Relaxed crystal structures

Co6Ga5Ge (Cmmm), relaxed in r2SCAN:
{"group": "Cmmm", "cell": {"a": 4.02, "b": 12.071, "c": 5.783}, "sites": [["Co", "4k", 0, 0, 0.2574], ["Co", "8n", 0, 0.3363, 0.2515], ["Ga", "2b", 0.5, 0, 0], ["Ga", "4i", 0, 0.1667, 0], ["Ga", "4j", 0, 0.1702, 0.5], ["Ge", "2c", 0.5, 0, 0.5]]}

Mn2CoGa (Cmcm), relaxed in r2SCAN:
{"group": "Cmcm", "cell": {"a": 5.794, "b": 8.552, "c": 4.218}, "sites": [["Mn", "8g", 0.2467, 0.1133, 0.25], ["Co", "4c", 0, 0.868, 0.25], ["Ga", "4c", 0, 0.3561, 0.25]]}

MnCo2Ga4 (Cmmm), relaxed in r2SCAN:
{"group": "Cmmm", "cell": {"a": 6.087, "b": 11.227, "c": 2.782}, "sites": [["Mn", "2a", 0, 0, 0], ["Co", "4i", 0, 0.2398, 0], ["Ga", "8q", 0.2775, 0.1243, 0.5]]}

FeCo2Ga4 (Cmmm), relaxed in r2SCAN:
{"group": "Cmmm", "cell": {"a": 5.845, "b": 11.554, "c": 2.724}, "sites": [["Fe", "2a", 0, 0, 0], ["Co", "4i", 0, 0.2483, 0], ["Ga", "8q", 0.2631, 0.1253, 0.5]]}

MnCoGa (Pnma), relaxed in r2SCAN:
{"group": "Pnma", "cell": {"a": 5.18, "b": 4.096, "c": 7.256}, "sites": [["Mn", "4c", 0.0074, 0.25, 0.2553], ["Co", "4c", 0.1916, 0.25, 0.5786], ["Ga", "4c", 0.7106, 0.25, 0.5855]]}

FeCo2Ga4 (R-3m), relaxed in r2SCAN:
{"group": "R-3m", "cell": {"a": 4.059, "c": 19.326}, "sites": [["Fe", "3a", 0, 0, 0], ["Co", "6c", 0, 0, 0.259], ["Ga", "6c", 0, 0, 0.1329], ["Ga", "6c", 0, 0, 0.3881]]}

MnCo2Ga4 (P4/mmm), relaxed in r2SCAN:
{"group": "P4/mmm", "cell": {"a": 5.76, "c": 2.812}, "sites": [["Mn", "1a", 0, 0, 0], ["Co", "2f", 0, 0.5, 0], ["Ga", "4k", 0.2692, 0.2692, 0.5]]}
